Relaxed point defects in Zr19NbN40Zn19 (Cm)

Each is one defect in a periodic cell, named by the atoms that it adds and removes. Nearby atoms may have rearranged, and its site needn't be the most stable one. Unless it was free, the lattice is the bulk crystal's, which may come from another functional.

One interstitial H atom (HN40NbZn19Zr19), relaxed in r2SCAN with the lattice free:
80
Lattice="-5.9829 -8.172 0.0032 -5.9829 8.172 0.0032 5.3802 0 -10.0032" pbc="T T T"
N 0.279 -4.92 -9.542
N 0.218 -1.544 -9.508
N -5.707 -0.01 -9.535
N 0.218 1.524 -9.508
N 0.279 4.9 -9.542
Zr -1.071 -6.514 -9.166
Zr -1.071 6.494 -9.166
Zr -1.003 -3.233 -9.139
H -4.801 -0.01 -9.059
Nb -1.213 -0.01 -9.117
Zr -1.003 3.212 -9.139
N -2.691 -4.914 -8.98
N -2.582 -1.645 -9.015
N 3.301 -0.01 -8.991
N -2.582 1.624 -9.015
N -2.691 4.894 -8.98
Zn -3.993 -3.262 -8.663
Zn -3.993 3.241 -8.663
Zn 1.943 -1.622 -8.625
Zn 1.943 1.601 -8.625
N -1.083 -0.01 -7.162
N -1.086 -6.541 -7.043
N -1.099 -3.255 -7.029
N -1.099 3.235 -7.029
N -1.086 6.52 -7.043
Zr -2.385 -4.893 -6.669
Zr -2.519 -1.629 -6.722
Zr -2.519 1.608 -6.722
Zr -2.385 4.873 -6.669
Zr -2.396 8.162 -6.671
N -4.042 -3.258 -6.509
N 1.932 -1.641 -6.492
N 1.932 1.621 -6.492
N -4.042 3.238 -6.509
N -4.023 -0.01 -6.359
Zn 0.609 -3.287 -6.129
Zn -5.377 -1.602 -6.113
Zn 0.594 -0.01 -6.146
Zn -5.377 1.581 -6.113
Zn 0.609 3.267 -6.129
N -2.415 -1.652 -4.564
N -2.415 1.631 -4.564
N -2.431 -4.91 -4.542
N -8.411 -0.01 -4.546
N -2.431 4.889 -4.542
Zr -3.737 -6.539 -4.18
Zr -3.688 -0.01 -4.154
Zr -3.737 6.519 -4.18
Zr -3.736 -3.265 -4.146
Zr -3.736 3.245 -4.146
N -5.377 -4.904 -3.988
N -5.381 -1.652 -3.964
N 0.588 -0.01 -4
N -5.381 1.631 -3.964
N -5.377 4.884 -3.988
Zn -6.709 -3.27 -3.619
Zn -0.725 -1.666 -3.64
Zn -6.7 -0.01 -3.642
Zn -0.725 1.645 -3.64
Zn -6.709 3.25 -3.619
N -3.776 -6.552 -2.05
N -3.772 -3.264 -2.028
N -3.779 -0.01 -1.999
N -3.772 3.244 -2.028
N -3.776 6.531 -2.05
Zr -5.084 -4.906 -1.66
Zr 0.893 -0.01 -1.71
Zr -5.084 4.885 -1.66
Zr -5.1 -1.62 -1.65
Zr -5.1 1.599 -1.65
N -6.718 -3.279 -1.473
N -0.738 -1.643 -1.479
N -6.741 -0.01 -1.491
N -0.738 1.623 -1.479
N -6.718 3.258 -1.473
Zn -2.064 -3.298 -1.119
Zn -8.06 -1.631 -1.127
Zn -2.066 -0.01 -1.12
Zn -8.06 1.611 -1.127
Zn -2.064 3.277 -1.119
